Relaxed structures from a DFT study of these cases:
- an O vacancy with added N near the interface of amorphous SiO2 on amorphous InGaZnO4
- an O vacancy near the interface of amorphous SiO2 on amorphous InGaZnO4

They can include metastable forms and reference structures, such as a clean host or a free molecule. Learned potentials proposed many of the starting structures, and made any amorphous part.

A periodic cell (Ga20In20NO149Si35Zn20, net moment 1 μB), relaxed in r2SCAN:
245
Lattice="11 0 0 0 11 0 0 0 26.3236" pbc="T T T"
Si 9.351 10.066 0.142
O 4.723 10.247 0.1
O 7.681 10.046 0.177
O 6.73 1.852 0.356
O 4.619 3.677 0.55
O 1.601 7.379 0.531
O 9.906 0.536 0.603
Zn 8.761 2.135 0.617
Zn 0.458 5.723 0.602
N 2.035 2.406 0.723
O 1.981 10.28 0.723
Ga 6.248 0.136 0.753
In 5.417 5.751 0.974
O 9.554 5.982 0.995
O 6.694 7.435 1.136
O 10.014 8.981 1.148
In 0.86 0.809 1.618
In 8.664 7.524 1.944
Ga 1 8.609 1.939
Zn 2.894 3.651 2.023
O 9.025 3.196 2.181
O 1.019 4.696 2.216
O 6.112 10.793 2.509
O 4.3 5.438 2.676
O 2.713 8.511 2.847
Zn 4.636 9.453 2.8
Ga 10.636 3.628 2.914
O 6.042 2.863 3.144
O 10.947 7.432 3.083
O 0.648 10.219 3.09
O 3.575 0.004 3.339
O 0.405 1.999 3.282
Zn 7.863 2.5 3.544
O 3.371 2.875 3.692
Zn 3.668 7.024 3.728
O 8.178 8.552 3.678
Ga 5.466 4.484 3.809
O 6.982 5.604 3.936
Zn 7.427 10.301 3.9
In 5.031 1.275 4.031
Zn 0.793 5.883 3.957
Ga 2.242 10.036 4.095
O 8.584 0.836 4.261
O 5.144 8.234 4.285
O 10.332 4.523 4.541
In 10.651 0.664 4.736
In 9.975 8.199 4.797
O 2.429 6.162 4.927
Zn 6.827 7.388 4.878
Ga 2.598 2.268 5.208
O 6.184 10.926 5.297
O 1.751 0.634 5.389
In 8.343 4.946 5.44
O 4.815 4.665 5.523
O 7.279 3.127 5.599
O 2.593 9.094 5.645
O 10.587 9.861 5.777
O 8.605 6.971 5.857
O 4.286 1.915 6.002
Zn 5.05 9.345 5.974
O 0.211 7.011 6.091
O 1.878 3.596 6.346
Ga 3.172 5.021 6.29
In 7.91 1.23 6.394
O 10.104 1.897 6.357
Zn 10.877 3.685 6.394
Ga 1.917 7.581 6.471
Ga 5.62 3.499 6.771
O 6.224 7.945 6.944
In 2.01 10.51 7.243
O 9.453 4.787 7.312
O 3.044 6.45 7.42
Ga 10.023 6.633 7.501
O 8.189 10.494 7.49
O 4.249 10.146 7.579
Ga 4.522 0.965 7.71
O 6.157 1.826 7.667
O 6.624 4.907 7.664
Zn 10.059 9.823 7.659
O 4.02 3.942 7.943
Ga 7.529 8.819 7.893
O 2.753 1.272 8.243
O 1.575 8.636 8.157
Zn 5.655 6.599 8.343
O 9.232 8.119 8.295
Zn 10.369 1.666 8.384
O 0.335 0.008 8.461
O 8.505 2.22 8.498
Ga 2.405 3.057 8.454
Ga 7.968 4.024 8.632
O 0.563 3.255 8.774
O 0.377 6.153 8.77
In 2.289 6.979 9.378
Ga 6.84 1.462 9.451
O 4.363 7.626 9.488
O 6.851 9.081 9.604
O 5.046 0.701 9.717
Ga 10.777 4.686 9.669
In 4.77 9.602 9.754
Zn 4.85 4.121 9.864
O 8.945 4.912 9.949
O 6.633 3.3 9.954
Zn 0.938 9.657 9.972
O 3.14 3.051 10.261
O 6.261 6.079 10.431
O 3.457 5.58 10.584
O 2.844 10.117 10.737
O 10.314 10.332 10.835
O 7.684 0.691 10.901
In 8.375 9.605 10.901
In 3.138 1.129 10.952
O 1.382 8.01 11.078
Ga 7.912 5.854 11.225
O 0.532 4.984 11.331
Ga 4.764 6.735 11.314
O 9.77 2.533 11.417
Zn 2.361 4.28 11.532
O 8.952 7.313 11.654
Ga 10.567 0.902 11.801
In 7.743 2.687 11.826
O 1.266 1.598 11.948
O 4.756 8.504 12.037
In 0.137 6.915 12.338
O 5.714 2.516 12.362
Zn 10.58 3.841 12.616
O 7.599 4.666 12.604
In 2.689 8.941 12.715
O 7.567 9.468 12.821
O 3.6 1.11 13.039
O 4.558 5.724 13.077
O 9.92 0.063 13.386
O 2.178 6.878 13.392
Si 5.1 1.536 13.535
O 2.439 4.177 13.464
Ga 5.752 9.198 13.523
Zn 7.901 0.223 13.643
O 10.22 5.508 13.633
Zn 8.505 7.895 13.551
O 5.923 0.133 13.658
O 10.399 8.399 13.68
O 1.364 10.174 13.749
In 5.938 4.223 13.899
Si 3.104 5.633 13.894
In 1.895 2.025 13.967
O 8.21 2.105 14.003
O 10.853 2.686 14.145
Si 10.826 9.897 14.125
O 6.634 7.749 14.394
O 4.074 9.215 14.507
O 5.079 2.529 14.785
Si 9.457 2.547 14.97
Si 9.748 5.455 15.177
O 8.646 6.65 15.411
O 9.082 4.028 15.531
O 6.348 5.296 15.544
O 3.416 5.657 15.485
Si 6.992 6.729 15.619
O 10.357 10.033 15.687
O 2.123 2.032 15.945
O 0.037 5.687 16.111
Si 4.048 9.69 16.073
O 9.702 1.547 16.214
O 5.378 10.581 16.287
O 2.738 10.524 16.493
O 7.894 10.743 16.502
Si 9.496 0.003 16.647
Si 3.59 5.121 17.007
O 6.641 7.413 17.04
Si 2.476 1.017 17.113
O 4.396 3.745 17.057
O 4.199 8.455 17.095
Si 6.507 0.178 17.252
O 6.319 1.781 17.384
O 2.09 4.953 17.625
Si 0.575 5.512 17.609
Si 4.969 2.527 17.917
Si 5.249 7.502 17.868
O 3.793 1.418 17.992
O 4.45 6.11 17.971
O 1.27 0.97 18.19
O 9.948 10.752 18.171
O 0.551 7 18.262
O 10.588 4.543 18.463
O 6.446 10.548 18.749
Si 10.934 0.718 19.024
O 10.069 2.064 19.278
O 5.723 8.077 19.32
O 5.363 3.088 19.397
O 2.59 8.089 19.599
Si 10.347 3.576 19.734
Si 1.131 7.387 19.702
Si 5.851 9.599 19.904
O 4.323 9.953 20.338
O 0.322 0.05 20.437
O 3.143 4.08 20.394
O 0.147 8.417 20.469
Si 4.718 3.86 20.639
O 1.293 6.039 20.571
O 0.672 3.51 20.652
O 9.122 4.124 20.67
O 5.332 5.35 20.862
Si 3.325 8.801 20.862
Si 1.776 4.589 21.058
Si 0.612 9.733 21.305
O 6.7 9.739 21.27
O 4.058 7.632 21.735
O 2.172 9.546 21.718
O 4.931 2.998 21.995
Si 5.045 6.394 22.063
Si 8.807 3.967 22.246
O 7.512 3.045 22.492
O 6.492 6.976 22.452
O 1.928 4.701 22.658
O 10.819 9.852 22.686
O 6.053 0.823 22.842
Si 6.738 10.356 22.785
O 8.919 8.057 22.908
Si 6.087 2.423 22.962
O 10.126 3.391 22.983
O 8.553 5.409 23.003
O 8.32 10.623 23.083
Si 7.875 6.88 23.242
O 4.396 5.529 23.304
Si 9.443 9.521 23.41
Si 2.951 5.002 23.853
O 6.105 9.379 23.888
O 5.771 2.869 24.49
Si 10.545 3.385 24.547
O 0.723 2.285 24.746
O 2.997 3.593 24.683
O 2.388 6.243 24.738
O 7.605 6.894 24.85
O 9.765 9.575 24.988
O 2.983 0.833 25.125
O 2.88 8.982 25.058
O 10.888 4.857 25.174
Si 2.248 2.297 25.326
O 9.133 3.077 25.324
In 8.699 5.215 25.65
Si 2.792 7.477 25.711
In 6.198 8.412 25.661
Si 3.133 10.373 25.902
Si 5.926 3.176 26.07
O 4.353 7.201 26.168
O 6.867 4.506 26.311

A periodic cell (Ga20In20NO149Si35Zn20, charge -1), relaxed in r2SCAN:
245
Lattice="11 0 0 0 11 0 0 0 26.3236" pbc="T T T"
Si 9.326 10.075 0.145
O 4.674 10.237 0.146
O 7.652 10.044 0.183
O 6.722 1.854 0.357
O 9.873 0.53 0.625
Zn 8.784 2.144 0.605
O 4.64 3.708 0.578
Zn 0.514 5.635 0.581
O 1.628 7.343 0.555
Ga 6.215 0.143 0.742
N 1.848 2.441 0.681
O 1.919 10.208 0.732
In 5.445 5.752 0.985
O 9.601 5.963 0.993
O 6.742 7.422 1.139
O 10.011 8.98 1.125
In 0.886 0.876 1.611
Zn 2.874 3.442 1.926
In 8.717 7.507 1.947
Ga 1.021 8.666 1.886
O 9.082 3.183 2.182
O 1.038 4.756 2.273
O 6.106 10.824 2.511
O 4.378 5.54 2.714
Zn 4.608 9.498 2.769
Ga 10.69 3.644 2.913
O 2.719 8.555 2.854
O 10.96 7.495 3.08
O 0.641 10.276 3.095
O 6.077 2.897 3.162
O 3.574 0.05 3.37
O 0.486 2.054 3.378
Zn 7.896 2.522 3.527
O 3.425 2.948 3.685
Zn 3.686 7.072 3.725
O 8.19 8.559 3.676
Ga 5.464 4.512 3.815
Zn 0.836 5.929 3.893
Zn 7.434 10.312 3.875
In 5.056 1.307 4.03
O 7.004 5.621 3.959
Ga 2.233 10.066 4.093
O 8.589 0.851 4.255
O 5.16 8.298 4.281
O 10.331 4.556 4.545
In 10.658 0.681 4.726
In 9.99 8.222 4.799
O 2.436 6.218 4.939
Zn 6.834 7.412 4.851
Ga 2.587 2.289 5.149
O 6.214 10.962 5.301
O 1.759 0.656 5.411
In 8.366 4.968 5.434
O 4.829 4.702 5.539
O 7.287 3.154 5.63
O 2.577 9.121 5.648
O 10.56 9.892 5.793
O 8.619 6.999 5.886
O 4.278 1.941 5.994
Zn 5.066 9.383 5.956
O 0.215 7.05 6.115
O 1.887 3.607 6.332
Zn 10.88 3.705 6.343
Ga 3.169 5.037 6.27
In 7.908 1.237 6.379
O 10.101 1.916 6.357
Ga 1.933 7.592 6.46
Ga 5.629 3.518 6.767
O 6.22 7.963 6.935
In 2.009 10.53 7.24
O 9.457 4.801 7.328
O 3.049 6.454 7.427
Ga 10.011 6.662 7.498
O 8.165 10.525 7.535
O 4.26 10.166 7.566
Ga 4.524 0.988 7.688
O 6.158 1.842 7.67
O 6.614 4.924 7.693
Zn 10.042 9.86 7.67
O 4.028 3.952 7.95
Ga 7.526 8.827 7.887
O 1.601 8.658 8.176
O 2.766 1.279 8.273
Zn 5.625 6.606 8.306
O 9.229 8.149 8.32
Zn 10.381 1.696 8.362
Ga 2.416 3.071 8.445
O 0.338 0.03 8.465
O 8.511 2.228 8.508
Ga 7.975 4.032 8.624
O 0.58 3.272 8.782
O 0.362 6.186 8.785
Ga 6.858 1.455 9.443
In 2.287 6.986 9.376
O 4.369 7.628 9.485
O 6.841 9.063 9.603
O 5.064 0.699 9.72
Ga 10.776 4.701 9.657
In 4.767 9.609 9.723
Zn 4.865 4.134 9.853
O 6.642 3.294 9.958
O 8.944 4.904 9.963
Zn 0.948 9.655 9.954
O 3.155 3.063 10.265
O 6.249 6.059 10.451
O 3.442 5.597 10.59
O 2.853 10.117 10.734
O 10.319 10.311 10.827
O 7.697 0.683 10.91
In 3.149 1.132 10.924
In 8.382 9.581 10.872
O 1.385 8.015 11.089
Ga 7.906 5.849 11.227
O 0.53 4.983 11.328
Ga 4.759 6.739 11.312
O 9.776 2.527 11.415
Zn 2.361 4.282 11.527
O 8.953 7.305 11.651
Ga 10.567 0.891 11.775
In 7.748 2.701 11.807
O 1.27 1.581 11.932
O 4.746 8.494 12.049
In 0.138 6.908 12.333
O 5.724 2.514 12.367
Zn 10.589 3.833 12.611
O 7.605 4.667 12.617
In 2.684 8.943 12.708
O 7.557 9.453 12.792
O 3.605 1.107 13.023
O 4.551 5.714 13.082
O 9.921 0.059 13.366
O 2.172 6.873 13.4
Zn 7.898 0.23 13.548
Si 5.101 1.53 13.531
O 2.429 4.171 13.463
Zn 8.502 7.896 13.543
Ga 5.749 9.194 13.52
O 10.224 5.5 13.632
O 5.923 0.125 13.654
O 10.396 8.394 13.674
O 1.36 10.17 13.76
In 1.893 2.006 13.948
In 5.934 4.215 13.895
Si 3.097 5.625 13.894
O 8.209 2.096 13.987
O 10.853 2.675 14.144
Si 10.817 9.894 14.116
O 6.643 7.757 14.404
O 4.073 9.214 14.513
O 5.077 2.52 14.785
Si 9.451 2.533 14.958
Si 9.747 5.441 15.173
O 8.647 6.637 15.413
O 9.077 4.015 15.521
O 6.341 5.297 15.538
O 3.407 5.649 15.487
Si 6.994 6.725 15.62
O 10.328 10.024 15.674
O 2.13 2.015 15.926
O 0.033 5.669 16.112
Si 4.046 9.686 16.078
O 9.685 1.534 16.207
O 5.367 10.591 16.294
O 2.73 10.509 16.504
O 7.88 10.73 16.547
Si 9.481 10.992 16.648
Si 3.585 5.115 17.008
O 6.645 7.401 17.046
Si 2.471 1.01 17.106
O 4.39 3.739 17.056
O 4.206 8.452 17.101
Si 6.49 0.176 17.275
O 6.31 1.781 17.407
O 2.087 4.949 17.628
Si 0.565 5.489 17.613
Si 4.954 2.526 17.93
Si 5.252 7.494 17.873
O 3.782 1.414 17.991
O 4.449 6.103 17.97
O 1.26 0.982 18.175
O 9.96 10.732 18.163
O 0.519 6.97 18.277
O 10.588 4.501 18.45
O 6.401 10.546 18.77
Si 10.935 0.703 19.02
O 10.056 2.037 19.281
O 5.721 8.063 19.327
O 5.328 3.091 19.41
O 2.557 8.042 19.616
Si 10.333 3.552 19.734
Si 1.089 7.359 19.723
Si 5.817 9.584 19.922
O 4.282 9.911 20.342
O 0.341 0.032 20.423
O 3.116 4.111 20.401
O 0.11 8.41 20.467
O 9.088 4.106 20.632
O 1.223 6.02 20.605
O 0.655 3.489 20.656
Si 4.684 3.86 20.658
O 5.33 5.334 20.892
Si 3.292 8.756 20.879
Si 1.743 4.577 21.091
Si 0.59 9.719 21.309
O 6.658 9.734 21.287
O 2.141 9.504 21.732
O 4.021 7.591 21.752
O 4.875 2.979 22.003
Si 5.016 6.363 22.104
Si 8.762 3.976 22.213
O 7.453 3.07 22.459
O 6.443 6.986 22.501
O 1.909 4.678 22.684
O 10.786 9.859 22.677
O 6.024 0.829 22.843
Si 6.714 10.366 22.799
O 10.072 3.397 22.944
O 8.528 5.434 22.927
O 8.875 8.08 22.894
Si 6.048 2.43 22.967
O 8.298 10.647 23.061
Si 7.855 6.884 23.241
O 4.373 5.479 23.325
Si 9.408 9.537 23.405
Si 2.935 4.929 23.898
O 6.104 9.397 23.919
O 5.76 2.877 24.496
Si 10.543 3.344 24.499
O 0.713 2.238 24.572
O 2.982 3.526 24.707
O 2.398 6.189 24.779
O 7.63 6.878 24.853
O 9.723 9.593 24.98
O 2.896 0.764 25.105
O 10.88 4.825 25.135
O 2.874 8.941 25.066
O 9.128 3.051 25.291
Si 2.155 2.251 25.38
In 8.734 5.196 25.657
Si 2.808 7.441 25.729
In 6.216 8.402 25.68
Si 3.079 10.348 25.907
Si 5.926 3.184 26.078
O 4.381 7.189 26.164
O 6.89 4.5 26.305

A periodic cell (Ga20In20NO149Si35Zn20, charge +1), relaxed in r2SCAN:
245
Lattice="11 0 0 0 11 0 0 0 26.3236" pbc="T T T"
Si 9.35 10.074 0.142
O 4.699 10.238 0.146
O 7.679 10.044 0.187
O 6.722 1.852 0.371
O 1.61 7.367 0.539
O 9.898 0.541 0.623
Zn 8.758 2.138 0.616
O 4.617 3.677 0.573
Zn 0.462 5.712 0.585
Ga 6.243 0.132 0.75
N 2.003 2.413 0.73
O 1.951 10.253 0.739
In 5.419 5.76 0.966
O 9.554 5.975 0.999
O 6.685 7.451 1.145
O 10.02 8.987 1.146
In 0.859 0.832 1.616
In 8.663 7.532 1.92
Ga 1.012 8.636 1.905
Zn 2.927 3.583 1.978
O 9.043 3.189 2.19
O 1.026 4.706 2.224
O 6.116 10.808 2.518
O 4.329 5.463 2.688
O 2.727 8.526 2.847
Zn 4.632 9.463 2.768
Ga 10.653 3.629 2.914
O 10.978 7.45 3.078
O 0.649 10.236 3.104
O 6.058 2.878 3.163
O 0.431 2.012 3.316
O 3.587 0.009 3.37
Zn 7.877 2.506 3.542
O 3.384 2.882 3.687
Zn 3.684 7.037 3.718
O 8.191 8.552 3.676
Ga 5.487 4.507 3.809
Zn 0.826 5.892 3.91
Zn 7.44 10.3 3.885
In 5.052 1.279 4.029
O 7.002 5.62 3.952
Ga 2.245 10.03 4.091
O 8.589 0.84 4.274
O 5.16 8.258 4.286
O 10.349 4.532 4.547
In 10.661 0.658 4.731
In 9.994 8.199 4.781
O 2.437 6.18 4.929
Zn 6.843 7.404 4.872
Ga 2.599 2.264 5.194
O 6.213 10.935 5.306
O 1.754 0.635 5.409
In 8.367 4.954 5.433
O 4.823 4.67 5.522
O 7.296 3.138 5.617
O 2.592 9.098 5.651
O 10.566 9.866 5.784
O 8.619 6.982 5.87
O 4.291 1.917 5.998
Zn 5.059 9.354 5.965
O 0.213 7.028 6.103
O 1.89 3.593 6.345
Ga 3.179 5.023 6.282
In 7.902 1.222 6.387
O 10.112 1.897 6.37
Zn 10.889 3.696 6.377
Ga 1.927 7.572 6.45
Ga 5.634 3.508 6.766
O 6.236 7.957 6.942
In 2.033 10.512 7.243
O 9.459 4.79 7.32
O 3.046 6.454 7.418
Ga 10.019 6.648 7.502
O 8.183 10.522 7.545
O 4.268 10.151 7.572
Ga 4.537 0.971 7.705
O 6.167 1.836 7.673
O 6.621 4.912 7.683
Zn 10.054 9.834 7.655
O 4.029 3.948 7.939
Ga 7.532 8.831 7.904
O 1.583 8.656 8.178
O 2.771 1.269 8.268
Zn 5.651 6.604 8.33
O 9.236 8.136 8.313
Zn 10.377 1.68 8.373
Ga 2.418 3.063 8.447
O 0.339 0.019 8.467
O 8.521 2.227 8.515
Ga 7.978 4.032 8.63
O 0.575 3.259 8.777
O 0.374 6.167 8.774
In 2.291 6.976 9.371
Ga 6.859 1.451 9.454
O 4.367 7.625 9.482
O 6.855 9.064 9.62
O 5.072 0.69 9.724
Ga 10.78 4.692 9.661
Zn 4.869 4.134 9.85
In 4.777 9.597 9.758
Zn 0.941 9.639 9.947
O 6.649 3.287 9.964
O 8.947 4.917 9.957
O 3.162 3.058 10.257
O 6.246 6.057 10.435
O 3.444 5.591 10.582
O 2.842 10.114 10.726
O 10.327 10.326 10.807
O 7.711 0.683 10.921
In 3.138 1.128 10.92
In 8.4 9.548 10.902
O 1.374 8.021 11.075
Ga 7.905 5.864 11.218
O 0.533 4.985 11.328
Ga 4.756 6.736 11.314
O 9.789 2.535 11.401
Zn 2.366 4.277 11.524
O 8.937 7.331 11.652
Ga 10.579 0.899 11.78
In 7.769 2.71 11.821
O 1.275 1.598 11.93
O 4.754 8.505 12.036
In 0.15 6.91 12.346
O 5.737 2.513 12.369
Zn 10.604 3.839 12.616
O 7.607 4.679 12.605
In 2.688 8.954 12.717
O 7.568 9.462 12.828
O 3.61 1.099 13.012
O 4.55 5.719 13.07
O 9.907 0.052 13.345
O 2.178 6.88 13.383
Si 5.101 1.52 13.519
O 2.428 4.175 13.455
Ga 5.74 9.188 13.533
Zn 7.903 0.226 13.606
O 10.227 5.506 13.629
Zn 8.506 7.888 13.573
O 5.93 0.125 13.658
O 10.398 8.401 13.665
O 1.351 10.192 13.737
In 5.941 4.242 13.886
Si 3.096 5.627 13.893
In 1.897 2.008 13.954
O 8.208 2.097 13.986
O 10.847 2.668 14.129
Si 10.815 9.901 14.115
O 6.627 7.735 14.382
O 4.065 9.22 14.505
O 5.075 2.539 14.753
Si 9.453 2.541 14.963
Si 9.749 5.451 15.175
O 8.642 6.65 15.39
O 9.072 4.025 15.506
O 6.35 5.289 15.541
O 3.414 5.649 15.478
Si 6.987 6.725 15.622
O 10.328 10.039 15.665
O 2.152 2.028 15.922
O 0.027 5.679 16.116
Si 4.037 9.688 16.081
O 9.69 1.544 16.204
O 5.367 10.583 16.281
O 2.724 10.52 16.493
O 7.878 10.743 16.505
Si 9.479 0.002 16.647
O 4.395 3.736 17.043
Si 3.583 5.111 17.005
O 6.633 7.412 17.034
Si 2.47 1.017 17.11
O 4.193 8.448 17.091
Si 6.492 0.175 17.259
O 6.303 1.779 17.379
O 2.083 4.938 17.614
Si 0.568 5.5 17.619
Si 4.958 2.526 17.927
Si 5.241 7.497 17.872
O 3.781 1.417 17.994
O 4.447 6.101 17.963
O 1.244 0.994 18.158
O 9.945 10.746 18.163
O 0.548 6.986 18.269
O 10.581 4.526 18.463
O 6.426 10.545 18.751
Si 10.926 0.717 19.019
O 10.051 2.054 19.282
O 5.719 8.072 19.319
O 5.35 3.093 19.4
O 2.583 8.066 19.613
Si 10.337 3.566 19.742
Si 1.12 7.373 19.716
Si 5.837 9.594 19.911
O 4.308 9.94 20.338
O 0.341 0.042 20.417
O 3.131 4.082 20.393
O 0.135 8.412 20.471
Si 4.705 3.863 20.647
O 1.268 6.025 20.585
O 0.664 3.494 20.655
O 9.113 4.119 20.676
O 5.323 5.35 20.871
Si 3.314 8.788 20.875
Si 1.763 4.576 21.068
Si 0.605 9.73 21.302
O 6.685 9.736 21.276
O 2.16 9.532 21.727
O 4.053 7.628 21.752
O 4.916 3 22.002
Si 5.037 6.387 22.078
Si 8.797 3.966 22.252
O 7.496 3.054 22.505
O 6.484 6.972 22.471
O 1.923 4.679 22.667
O 10.799 9.87 22.673
O 6.038 0.826 22.84
Si 6.721 10.36 22.789
O 8.911 8.062 22.919
Si 6.072 2.425 22.967
O 10.116 3.383 22.986
O 8.554 5.411 23.013
O 8.301 10.625 23.093
Si 7.872 6.88 23.249
O 4.39 5.517 23.317
Si 9.432 9.53 23.409
Si 2.946 4.981 23.863
O 6.081 9.393 23.899
O 5.755 2.862 24.501
Si 10.539 3.376 24.548
O 0.713 2.27 24.744
O 2.991 3.578 24.703
O 2.381 6.226 24.746
O 7.605 6.894 24.86
O 9.765 9.592 24.988
O 2.957 0.814 25.142
O 2.873 8.974 25.069
O 10.881 4.849 25.175
O 9.124 3.075 25.326
Si 2.23 2.289 25.356
In 8.698 5.211 25.646
Si 2.792 7.464 25.708
In 6.195 8.408 25.654
Si 3.113 10.361 25.919
Si 5.918 3.172 26.076
O 4.355 7.196 26.16
O 6.859 4.503 26.317

A periodic cell (Ga20In20NO149Si35Zn20, charge -1), relaxed in r2SCAN:
245
Lattice="11 0 0 0 11 0 0 0 26.3236" pbc="T T T"
O 6.986 4.51 0.018
Si 9.343 10.081 0.113
O 4.72 10.234 0.12
O 7.652 9.995 0.211
O 6.773 1.861 0.373
O 9.856 0.527 0.495
O 4.727 3.765 0.547
Zn 8.909 2.135 0.595
Zn 0.529 5.683 0.603
O 1.641 7.38 0.551
Ga 6.258 0.152 0.739
N 2.053 2.524 0.773
O 2.009 10.219 0.752
In 5.509 5.765 0.991
O 9.62 5.979 1.005
O 6.772 7.423 1.142
O 10.057 9.004 1.118
Zn 3 3.758 1.922
In 8.747 7.547 1.93
Ga 0.977 8.733 1.851
In 1.615 0.945 1.969
O 9.224 3.068 2.246
O 1.068 4.808 2.301
O 6.013 10.828 2.505
O 4.297 5.468 2.656
Zn 4.516 9.511 2.696
O 2.681 8.559 2.871
Ga 10.796 3.624 2.962
O 10.94 7.55 3.091
O 0.672 10.347 3.112
O 3.389 0.13 3.244
O 6.087 2.864 3.152
Zn 7.902 2.487 3.487
O 0.737 2.161 3.641
O 3.455 2.949 3.658
Zn 3.655 7.041 3.7
O 8.157 8.578 3.658
Ga 5.408 4.457 3.798
O 6.932 5.598 3.914
Zn 0.779 5.98 3.925
Zn 7.356 10.309 3.87
In 4.984 1.307 4.007
O 5.117 8.297 4.208
Ga 2.208 10 4.168
O 8.573 0.813 4.26
O 10.313 4.569 4.545
In 10.65 0.656 4.713
Zn 6.786 7.401 4.788
In 9.929 8.224 4.811
O 2.418 6.205 4.937
Ga 2.455 2.293 5.052
O 6.111 10.948 5.266
O 1.784 0.58 5.441
In 8.325 4.958 5.385
O 4.8 4.704 5.525
O 7.256 3.148 5.627
O 2.645 9.061 5.681
O 8.558 6.984 5.843
O 10.635 9.856 5.782
Zn 5.001 9.339 5.939
O 4.203 1.943 5.959
O 0.181 7.026 6.098
O 10.084 1.89 6.343
O 1.843 3.589 6.315
Zn 10.839 3.693 6.339
Ga 3.137 5.003 6.266
In 7.886 1.244 6.373
Ga 1.905 7.555 6.468
Ga 5.592 3.506 6.747
O 6.169 7.944 6.905
O 9.405 4.79 7.301
In 1.986 10.5 7.269
O 3.01 6.413 7.435
O 8.167 10.463 7.395
Ga 9.99 6.627 7.494
Ga 4.47 0.985 7.619
Zn 10.031 9.824 7.641
O 4.239 10.158 7.571
O 6.111 1.82 7.65
O 6.565 4.91 7.689
Ga 7.496 8.803 7.837
O 3.988 3.923 7.928
O 1.56 8.626 8.167
O 2.735 1.255 8.285
Zn 5.594 6.595 8.295
O 9.197 8.118 8.283
Zn 10.341 1.669 8.357
Ga 2.374 3.045 8.423
O 0.296 0.001 8.475
O 8.465 2.21 8.478
Ga 7.941 4.023 8.603
O 0.537 3.248 8.764
O 0.338 6.156 8.776
Ga 6.784 1.461 9.439
In 2.265 6.966 9.379
O 4.345 7.625 9.475
O 6.829 9.095 9.553
O 5.022 0.697 9.734
Ga 10.754 4.675 9.659
In 4.745 9.609 9.707
Zn 4.822 4.117 9.828
O 6.605 3.296 9.945
O 8.921 4.878 9.947
Zn 0.916 9.641 9.969
O 3.11 3.056 10.247
O 6.254 6.087 10.437
O 3.443 5.582 10.583
O 2.821 10.103 10.726
O 10.295 10.301 10.846
O 7.671 0.689 10.875
In 3.126 1.122 10.91
In 8.347 9.601 10.854
O 1.365 7.995 11.081
Ga 7.899 5.84 11.216
O 0.515 4.97 11.323
Ga 4.756 6.734 11.301
O 9.765 2.513 11.413
Zn 2.348 4.274 11.524
O 8.951 7.29 11.644
Ga 10.557 0.88 11.793
In 7.737 2.687 11.794
O 1.257 1.572 11.938
O 4.738 8.491 12.036
In 0.122 6.897 12.335
O 5.718 2.505 12.359
Zn 10.575 3.822 12.611
O 7.599 4.652 12.601
In 2.677 8.932 12.698
O 7.546 9.457 12.779
O 3.595 1.098 13.011
O 4.549 5.71 13.072
O 9.911 0.05 13.385
O 2.168 6.865 13.391
Si 5.09 1.523 13.52
O 2.427 4.165 13.457
Zn 8.492 7.895 13.523
Ga 5.74 9.188 13.509
Zn 7.891 0.218 13.589
O 10.225 5.488 13.638
O 5.915 0.12 13.652
O 10.384 8.384 13.679
O 1.353 10.154 13.75
In 5.93 4.207 13.884
Si 3.096 5.619 13.887
In 1.894 2.005 13.951
O 8.204 2.091 13.989
O 10.849 2.666 14.141
Si 10.814 9.881 14.122
O 6.645 7.752 14.389
O 4.069 9.201 14.504
O 5.057 2.516 14.771
Si 9.449 2.527 14.96
Si 9.746 5.435 15.18
O 8.646 6.63 15.413
O 9.077 4.008 15.526
O 6.339 5.292 15.524
O 3.41 5.641 15.479
Si 6.994 6.72 15.609
O 10.346 10.016 15.685
O 2.111 2.006 15.933
O 0.031 5.664 16.122
Si 4.045 9.675 16.069
O 9.689 1.529 16.207
O 5.372 10.572 16.281
O 2.733 10.505 16.491
O 7.886 10.722 16.517
Si 9.488 10.986 16.647
O 4.4 3.732 17.049
Si 3.593 5.107 17
O 6.641 7.401 17.03
Si 2.469 0.999 17.107
O 4.2 8.443 17.093
Si 6.497 0.165 17.253
O 6.313 1.769 17.379
O 2.097 4.935 17.622
Si 0.576 5.478 17.618
Si 4.963 2.515 17.918
Si 5.252 7.49 17.864
O 3.785 1.408 17.982
O 4.454 6.096 17.961
O 1.267 0.948 18.186
O 9.948 10.73 18.167
O 0.537 6.957 18.288
O 10.607 4.487 18.46
O 6.421 10.54 18.75
Si 10.937 0.684 19.03
O 10.075 2.029 19.296
O 5.729 8.063 19.314
O 5.355 3.072 19.397
O 2.578 8.043 19.609
Si 10.366 3.541 19.748
Si 1.121 7.34 19.73
Si 5.834 9.585 19.906
O 4.3 9.918 20.325
O 0.328 0.001 20.432
O 3.148 4.05 20.421
O 0.14 8.376 20.491
O 1.286 5.995 20.598
O 0.691 3.469 20.663
Si 4.726 3.84 20.654
O 9.142 4.109 20.664
O 5.333 5.334 20.858
Si 3.316 8.761 20.869
Si 1.784 4.55 21.102
Si 0.609 9.696 21.323
O 6.676 9.742 21.268
O 4.052 7.599 21.739
O 2.168 9.508 21.726
O 4.967 2.982 22.003
Si 5.04 6.361 22.076
Si 8.833 3.955 22.247
O 7.549 3.011 22.47
O 6.48 6.961 22.452
O 1.947 4.672 22.695
O 10.819 9.824 22.702
O 8.902 8.04 22.836
Si 6.743 10.352 22.789
O 6.064 0.819 22.873
Si 6.125 2.42 22.977
O 10.162 3.411 22.974
O 8.55 5.401 22.974
O 8.332 10.612 23.043
Si 7.873 6.867 23.224
O 4.409 5.486 23.309
Si 9.424 9.485 23.392
Si 2.978 4.941 23.904
O 6.128 9.367 23.89
O 5.851 2.904 24.497
Si 10.608 3.383 24.541
O 0.772 2.285 24.691
O 3.04 3.549 24.727
O 2.446 6.206 24.78
O 7.635 6.893 24.833
O 2.896 8.952 25.049
O 9.676 9.464 24.974
O 2.938 0.792 25.138
O 10.943 4.875 25.154
O 9.178 3.113 25.305
Si 2.233 2.288 25.453
In 8.783 5.243 25.635
Si 2.833 7.459 25.734
In 6.242 8.416 25.679
Si 3.126 10.351 25.888
Si 6.02 3.205 26.081
O 4.399 7.218 26.202
